Relaxed structures: P63/mmc LiO(0001) on I-42d AgAlSe2(103)

8 cells of LiO(0001) on 1 of AgAlSe2(103), with [2-1-10] along [010]; the film is strained by −2.4% and −3.6% in the plane and +0.1% along its normal. The learned potential PET-MAD placed the film on the substrate, for up to three pairs of terminations. DFT then relaxed up to 6 Å on each side of the interface, with the rest of the substrate held and the rest of the film rigid, and the same atoms of each slab alone.

The interface (12 Ag, 12 Al, 80 Li, 80 O and 24 Se atoms), relaxed in r2SCAN+rVV10:
208
Lattice="5.9761 0 0 -2.9881 10.4845 0 0 0 51.84" pbc="T T F"
Se -1.638 8.941 6.742
Se -1.278 5.257 7.859
Al -0.579 7.537 8.107
Ag -2.552 9.796 8.942
Se 4.563 1.524 8.998
Al -0.337 3.574 9.173
Se 1.244 7.983 9.578
Ag 3.106 6.109 9.807
Se 1.685 3.844 10.299
Al 3.024 1.856 10.763
Se -1.323 10.432 11.183
Al 0.02 8.47 11.552
Se -1.493 6.664 12.038
Ag 0.016 4.475 12.252
Se 4.264 2.513 12.723
Ag 0 0.531 13.111
Se 1.494 8.847 13.385
Al 2.988 7.05 13.885
Se 1.712 5.068 14.273
Al 2.988 3.086 14.66
Se 1.494 1.289 15.161
Ag 0 9.605 15.435
Se -1.712 7.623 15.822
Ag 0 5.64 16.21
Se 4.482 3.472 16.484
Al 0 1.675 16.985
Se 1.712 10.178 17.372
Al 2.988 8.195 17.76
Se 1.494 6.399 18.26
Ag 2.988 4.23 18.535
Se 1.276 2.248 18.922
Ag 2.988 0.265 19.309
Se -1.494 8.581 19.584
Al 0.027 6.794 20.087
Se -1.3 4.841 20.499
Al 0.006 2.851 20.856
Se 4.532 0.985 21.287
Ag 3.195 9.402 21.779
Se 1.28 7.447 22.038
Se 1.601 3.299 22.578
Ag 3.201 5.476 22.663
Al 3.053 1.424 23.124
Al -0.506 7.985 23.485
Se -1.38 10.109 23.864
Ag -0.321 4.199 24.103
Se -1.5 6.373 24.788
Se 4.274 2.119 24.961
Ag 1.512 10.29 25.889
O 1.469 8.277 26.615
Li 3.011 7.294 26.871
Li -0.097 2.221 27.034
Li 2.93 2.243 27.045
Li -0.084 7.341 26.955
O 1.415 3.048 27.803
O -1.562 8.252 27.799
O -0.082 0.531 27.893
O 2.94 0.544 27.899
O 4.412 3.056 27.903
O -0.071 5.753 27.931
O 2.936 5.752 27.929
O 1.405 8.305 28.134
Li -0.157 9.309 28.374
Li 2.988 9.282 28.368
Li -0.066 4.055 28.483
Li 2.911 4.053 28.481
Li 1.425 1.282 28.637
Li -1.557 6.521 28.632
Li 1.437 6.487 28.563
Li 4.415 1.321 28.683
O 1.423 3.071 29.324
O -1.561 8.322 29.322
O -0.086 0.43 29.425
O 2.934 0.44 29.43
O 4.418 3.101 29.42
O -0.04 5.783 29.456
O 2.906 5.78 29.453
Li -0.058 2.264 30.496
Li 2.913 2.262 30.495
Li 1.428 4.843 30.49
Li 4.417 4.821 30.494
Li -1.563 10.084 30.484
Li -0.171 7.412 30.562
Li 3.027 7.412 30.561
Li 1.424 10.228 30.581
O 1.428 6.62 31.649
O -0.064 9.224 31.645
O 2.918 9.224 31.645
O 1.427 1.362 31.657
O 4.416 1.375 31.663
O -0.065 3.99 31.659
O 2.92 3.99 31.659
O -1.561 6.603 31.667
Li -0.067 0.486 32.419
Li 2.921 0.486 32.419
Li 1.427 3.107 32.419
Li 4.415 3.107 32.419
Li -0.067 5.728 32.419
Li 2.921 5.728 32.419
Li -1.561 8.349 32.419
Li 1.428 8.349 32.419
O 1.428 1.363 33.186
O 4.416 1.363 33.186
O -0.067 3.984 33.186
O 2.922 3.984 33.186
O -1.56 6.605 33.186
O 1.427 6.605 33.186
O -0.067 9.226 33.186
O 2.922 9.226 33.186
Li -0.068 2.235 34.31
Li 2.92 2.235 34.31
Li 1.426 4.856 34.31
Li 4.414 4.856 34.31
Li -0.068 7.477 34.31
Li 2.92 7.477 34.31
Li -1.562 10.098 34.31
Li 1.426 10.098 34.31
O -0.067 0.485 35.437
O 2.921 0.485 35.437
O 1.427 3.106 35.437
O 4.415 3.106 35.437
O -0.067 5.727 35.437
O 2.921 5.727 35.437
O -1.561 8.348 35.437
O 1.427 8.348 35.437
Li 1.427 1.364 36.205
Li 4.415 1.364 36.205
Li -0.067 3.985 36.205
Li 2.921 3.985 36.205
Li -1.561 6.606 36.205
Li 1.427 6.606 36.205
Li -0.067 9.228 36.205
Li 2.921 9.228 36.205
O -0.067 0.487 36.973
O 2.921 0.487 36.973
O 1.427 3.108 36.973
O 4.415 3.108 36.973
O -0.067 5.73 36.973
O 2.921 5.73 36.973
O -1.561 8.351 36.973
O 1.427 8.351 36.973
Li -0.066 2.236 38.099
Li 2.922 2.236 38.099
Li 1.428 4.857 38.099
Li 4.416 4.857 38.099
Li -0.066 7.478 38.099
Li 2.922 7.478 38.099
Li -1.56 10.1 38.099
Li 1.428 10.1 38.099
O 1.427 1.365 39.223
O 4.415 1.365 39.223
O -0.067 3.986 39.223
O 2.921 3.986 39.223
O -1.561 6.607 39.223
O 1.427 6.607 39.223
O -0.067 9.229 39.223
O 2.921 9.229 39.223
Li -0.067 0.486 39.991
Li 2.921 0.486 39.991
Li 1.427 3.107 39.991
Li 4.415 3.107 39.991
Li -0.067 5.728 39.991
Li 2.921 5.728 39.991
Li -1.561 8.349 39.991
Li 1.428 8.349 39.991
O 1.428 1.363 40.759
O 4.416 1.363 40.759
O -0.067 3.984 40.759
O 2.922 3.984 40.759
O -1.56 6.605 40.759
O 1.427 6.605 40.759
O -0.067 9.226 40.759
O 2.922 9.226 40.759
Li -0.07 2.22 41.876
Li 2.918 2.22 41.876
Li 1.425 4.868 41.878
Li 4.413 4.868 41.878
Li -0.07 7.462 41.876
Li 2.918 7.462 41.876
Li -1.563 10.111 41.878
Li 1.425 10.111 41.878
O 1.427 3.123 42.914
O 4.415 3.123 42.914
O -1.561 8.366 42.914
O 1.427 8.366 42.914
O -0.066 0.466 43.055
O 2.922 0.466 43.055
O -0.066 5.708 43.055
O 2.922 5.708 43.055
Li -0.065 3.911 43.681
Li 2.923 3.911 43.681
Li -0.065 9.153 43.681
Li 2.923 9.153 43.681
Li 1.426 1.452 43.888
Li 4.414 1.452 43.888
Li -1.562 6.695 43.888
Li 1.426 6.695 43.888
O 1.429 3.165 44.44
O 4.417 3.165 44.44
O -1.559 8.407 44.44
O 1.429 8.407 44.44
O -0.064 0.449 44.579
O 2.924 0.449 44.579
O -0.064 5.691 44.579
O 2.924 5.691 44.579
Li 1.43 4.809 45.21
Li 4.418 4.809 45.21
Li -1.558 10.051 45.21
Li 1.43 10.051 45.21

The strained slab of P63/mmc LiO(0001) alone (80 Li and 80 O atoms), relaxed in r2SCAN+rVV10:
160
Lattice="5.9761 0 0 -2.9881 10.4845 0 0 0 32" pbc="T T F"
Li -0.063 2.203 6.947
Li 2.925 2.203 6.947
Li -0.063 7.445 6.947
Li 2.925 7.445 6.947
O 1.431 3.093 7.565
O 4.419 3.093 7.565
O -1.558 8.336 7.565
O 1.43 8.336 7.565
O -0.064 0.565 7.732
O 2.924 0.565 7.732
O -0.064 5.807 7.732
O 2.924 5.807 7.731
Li -0.064 4.094 8.277
Li 2.924 4.094 8.277
Li -0.064 9.336 8.277
Li 2.924 9.336 8.278
Li 1.43 1.299 8.502
Li 4.418 1.299 8.502
Li -1.558 6.541 8.502
Li 1.43 6.541 8.502
O 1.43 3.102 9.09
O 4.418 3.102 9.09
O -1.558 8.344 9.09
O 1.43 8.344 9.09
O -0.064 0.506 9.257
O 2.924 0.506 9.257
O -0.064 5.748 9.257
O 2.924 5.748 9.257
Li -0.065 2.258 10.307
Li 2.923 2.258 10.307
Li 1.429 4.853 10.316
Li 4.418 4.853 10.316
Li -0.065 7.5 10.307
Li 2.923 7.5 10.307
Li -1.558 10.095 10.316
Li 1.429 10.095 10.316
O 1.429 1.379 11.449
O 4.417 1.379 11.45
O -0.065 3.996 11.446
O 2.923 3.996 11.446
O -1.559 6.621 11.449
O 1.429 6.621 11.449
O -0.065 9.238 11.446
O 2.923 9.238 11.446
Li -0.065 0.497 12.21
Li 2.923 0.497 12.21
Li 1.429 3.118 12.21
Li 4.417 3.118 12.21
Li -0.065 5.739 12.21
Li 2.923 5.739 12.21
Li -1.559 8.36 12.21
Li 1.429 8.36 12.21
O 1.429 1.374 12.977
O 4.417 1.374 12.977
O -0.065 3.995 12.977
O 2.923 3.995 12.977
O -1.559 6.616 12.977
O 1.429 6.616 12.977
O -0.065 9.237 12.977
O 2.923 9.237 12.977
Li -0.066 2.246 14.102
Li 2.922 2.246 14.102
Li 1.428 4.867 14.102
Li 4.416 4.867 14.102
Li -0.066 7.488 14.102
Li 2.922 7.488 14.102
Li -1.56 10.11 14.102
Li 1.428 10.11 14.102
O -0.065 0.496 15.228
O 2.923 0.496 15.228
O 1.429 3.117 15.228
O 4.417 3.117 15.228
O -0.065 5.738 15.228
O 2.923 5.738 15.228
O -1.559 8.359 15.228
O 1.429 8.359 15.228
Li 1.429 1.375 15.996
Li 4.417 1.375 15.996
Li -0.065 3.996 15.996
Li 2.923 3.996 15.996
Li -1.559 6.617 15.996
Li 1.429 6.617 15.996
Li -0.065 9.239 15.996
Li 2.923 9.239 15.996
O -0.065 0.498 16.764
O 2.923 0.498 16.764
O 1.429 3.119 16.764
O 4.417 3.119 16.764
O -0.065 5.74 16.764
O 2.923 5.74 16.764
O -1.559 8.362 16.764
O 1.429 8.362 16.764
Li -0.064 2.247 17.89
Li 2.924 2.247 17.89
Li 1.43 4.868 17.89
Li 4.418 4.868 17.89
Li -0.064 7.489 17.89
Li 2.924 7.489 17.89
Li -1.558 10.111 17.89
Li 1.43 10.111 17.89
O 1.428 1.376 19.014
O 4.417 1.376 19.014
O -0.066 3.997 19.014
O 2.922 3.997 19.014
O -1.56 6.619 19.014
O 1.428 6.619 19.014
O -0.066 9.24 19.014
O 2.922 9.24 19.014
Li -0.065 0.497 19.782
Li 2.923 0.497 19.782
Li 1.429 3.118 19.782
Li 4.417 3.118 19.782
Li -0.065 5.739 19.782
Li 2.923 5.739 19.782
Li -1.559 8.36 19.782
Li 1.429 8.36 19.782
O 1.429 1.374 20.55
O 4.417 1.374 20.55
O -0.065 3.995 20.55
O 2.923 3.995 20.55
O -1.559 6.616 20.55
O 1.429 6.616 20.55
O -0.065 9.237 20.55
O 2.923 9.237 20.55
Li -0.068 2.231 21.667
Li 2.92 2.231 21.667
Li 1.427 4.879 21.669
Li 4.415 4.879 21.669
Li -0.068 7.473 21.667
Li 2.92 7.473 21.667
Li -1.561 10.122 21.669
Li 1.427 10.122 21.669
O 1.429 3.135 22.705
O 4.417 3.135 22.705
O -1.559 8.377 22.705
O 1.429 8.377 22.705
O -0.065 0.477 22.846
O 2.924 0.477 22.846
O -0.065 5.719 22.846
O 2.924 5.719 22.846
Li -0.064 3.922 23.472
Li 2.925 3.922 23.472
Li -0.063 9.164 23.472
Li 2.925 9.164 23.472
Li 1.428 1.463 23.679
Li 4.416 1.463 23.679
Li -1.56 6.705 23.679
Li 1.428 6.705 23.679
O 1.431 3.176 24.231
O 4.419 3.176 24.231
O -1.557 8.418 24.231
O 1.431 8.418 24.231
O -0.062 0.46 24.37
O 2.926 0.46 24.37
O -0.062 5.702 24.37
O 2.926 5.702 24.37
Li 1.431 4.819 25.001
Li 4.42 4.819 25.001
Li -1.557 10.062 25.001
Li 1.431 10.062 25.001

The interface (12 Ag, 12 Al, 80 Li, 80 O and 24 Se atoms), relaxed in r2SCAN+rVV10:
208
Lattice="5.9761 0 0 -2.9881 10.4845 0 0 0 51.2" pbc="T T F"
Se 0.95 7.962 6.57
Se 1.466 3.709 7.025
Ag 2.786 9.402 7.357
Ag 2.403 6.085 7.678
Se 1.773 0.008 8.441
Al 2.512 2.252 8.388
Al 0.067 8.403 8.672
Ag 0.302 4.455 9.247
Se -1.458 6.587 9.229
Se 4.3 2.586 9.897
Ag -0.078 0.482 10.308
Se 1.474 8.781 10.605
Al 3.028 7.006 11.05
Se 1.683 5.048 11.45
Al 2.988 3.086 11.845
Se 1.494 1.289 12.345
Ag 0 9.605 12.62
Se -1.712 7.623 13.007
Ag 0 5.64 13.394
Se 4.482 3.472 13.669
Al 0 1.675 14.169
Se 1.712 10.178 14.557
Al 2.988 8.195 14.944
Se 1.494 6.399 15.444
Ag 2.988 4.23 15.719
Se 1.276 2.248 16.106
Ag 2.988 0.265 16.494
Se -1.494 8.581 16.768
Al 0 6.785 17.269
Se -1.276 4.803 17.656
Al 0 2.82 18.044
Se 4.482 1.024 18.544
Ag 2.988 9.34 18.818
Se 1.281 7.37 19.21
Se 1.551 3.153 19.845
Ag 2.992 5.401 19.776
Al 3.064 1.375 20.396
Se -1.274 9.919 20.72
Al 0.019 7.986 21.184
Se -1.317 6.029 21.715
Ag 0.482 4.131 22.027
Se 4.406 2.149 22.237
Al 2.401 6.063 22.515
Ag 2.791 10.364 22.641
Se 1.435 8.151 23.087
Al 2.621 2.271 23.802
Se 1.891 4.464 24.31
Se 1.764 0.288 24.393
Li 0.311 0.241 26.501
Li 3.204 0.192 26.524
Li 0.293 5.439 26.495
Li 3.244 5.455 26.521
O 4.74 1.086 27.228
O -1.221 6.323 27.223
O 1.765 6.332 27.27
O 1.762 1.096 27.383
O 0.273 3.811 27.396
O 3.254 3.812 27.383
O 0.252 9.053 27.426
O 3.264 9.07 27.407
Li 0.256 2.092 27.938
Li 3.258 2.091 27.941
Li 0.264 7.328 27.915
Li 3.263 7.342 27.911
Li -1.225 4.578 28.125
Li 1.761 4.58 28.145
Li 1.759 9.831 28.124
Li -1.231 9.844 28.178
O 4.743 1.129 28.749
O -1.228 6.368 28.745
O 1.762 6.374 28.787
O 1.757 1.14 28.895
O 0.263 3.776 28.91
O 3.257 3.773 28.899
O 0.267 9.016 28.93
O 3.248 9.018 28.914
Li 0.263 0.287 29.976
Li 3.25 0.287 29.978
Li 1.756 2.858 29.981
Li 4.747 2.869 29.976
Li 0.265 5.525 29.962
Li 3.252 5.525 29.96
Li -1.23 8.109 29.981
Li 1.757 8.107 29.974
O 0.261 2.012 31.126
O 3.253 2.012 31.126
O -1.231 4.636 31.126
O 1.757 4.636 31.126
O 0.263 7.253 31.123
O 3.251 7.254 31.122
O -1.232 9.876 31.131
O 1.757 9.878 31.128
Li 1.757 1.132 31.885
Li 4.745 1.132 31.885
Li 0.263 3.753 31.885
Li 3.251 3.753 31.885
Li -1.231 6.374 31.885
Li 1.757 6.374 31.885
Li 0.263 8.996 31.885
Li 3.251 8.996 31.885
O 0.263 2.009 32.653
O 3.251 2.009 32.653
O -1.231 4.63 32.653
O 1.757 4.63 32.653
O 0.263 7.251 32.653
O 3.251 7.251 32.653
O -1.231 9.873 32.653
O 1.757 9.873 32.653
Li 0.262 0.26 33.777
Li 3.249 0.26 33.777
Li 1.756 2.881 33.777
Li 4.744 2.881 33.777
Li 0.261 5.502 33.777
Li 3.249 5.502 33.777
Li -1.232 8.123 33.777
Li 1.755 8.123 33.777
O 1.757 1.131 34.904
O 4.745 1.131 34.904
O 0.263 3.752 34.904
O 3.251 3.752 34.904
O -1.232 6.373 34.904
O 1.757 6.373 34.904
O 0.263 8.994 34.904
O 3.251 8.994 34.904
Li 0.263 2.01 35.672
Li 3.251 2.01 35.672
Li -1.231 4.631 35.672
Li 1.757 4.631 35.672
Li 0.263 7.253 35.672
Li 3.251 7.253 35.672
Li -1.231 9.874 35.672
Li 1.757 9.874 35.672
O 1.756 1.133 36.44
O 4.744 1.133 36.44
O 0.262 3.755 36.44
O 3.25 3.755 36.44
O -1.232 6.376 36.44
O 1.756 6.376 36.44
O 0.262 8.997 36.44
O 3.25 8.997 36.44
Li 0.263 0.261 37.566
Li 3.251 0.261 37.566
Li 1.757 2.882 37.566
Li 4.745 2.882 37.566
Li 0.263 5.503 37.566
Li 3.251 5.503 37.566
Li -1.231 8.125 37.566
Li 1.757 8.125 37.566
O 0.262 2.011 38.69
O 3.25 2.011 38.69
O -1.232 4.633 38.69
O 1.756 4.633 38.69
O 0.262 7.254 38.69
O 3.25 7.254 38.69
O -1.232 9.875 38.69
O 1.756 9.875 38.69
Li 1.757 1.132 39.458
Li 4.745 1.132 39.458
Li 0.263 3.753 39.458
Li 3.251 3.753 39.458
Li -1.231 6.374 39.458
Li 1.757 6.374 39.458
Li 0.263 8.996 39.458
Li 3.251 8.996 39.458
O 0.263 2.009 40.226
O 3.251 2.009 40.226
O -1.231 4.63 40.226
O 1.757 4.63 40.226
O 0.263 7.251 40.226
O 3.251 7.251 40.226
O -1.231 9.873 40.226
O 1.757 9.873 40.226
Li 0.259 0.245 41.342
Li 3.247 0.245 41.342
Li 1.754 2.893 41.345
Li 4.742 2.893 41.345
Li 0.259 5.487 41.342
Li 3.247 5.487 41.342
Li -1.234 8.136 41.345
Li 1.754 8.136 41.345
O 1.756 1.149 42.381
O 4.745 1.149 42.381
O -1.232 6.391 42.381
O 1.756 6.391 42.381
O 0.263 3.733 42.522
O 3.251 3.733 42.522
O 0.263 8.975 42.522
O 3.251 8.975 42.522
Li 0.264 1.936 43.147
Li 3.252 1.936 43.147
Li 0.264 7.178 43.147
Li 3.252 7.178 43.147
Li -1.233 4.72 43.355
Li 1.755 4.72 43.355
Li -1.233 9.962 43.355
Li 1.755 9.962 43.355
O 1.759 1.19 43.907
O 4.747 1.19 43.907
O -1.23 6.432 43.907
O 1.759 6.432 43.907
O 0.265 3.716 44.046
O 3.253 3.716 44.046
O 0.265 8.959 44.046
O 3.253 8.959 44.046
Li 1.759 2.833 44.676
Li 4.747 2.833 44.676
Li -1.229 8.076 44.676
Li 1.759 8.076 44.676
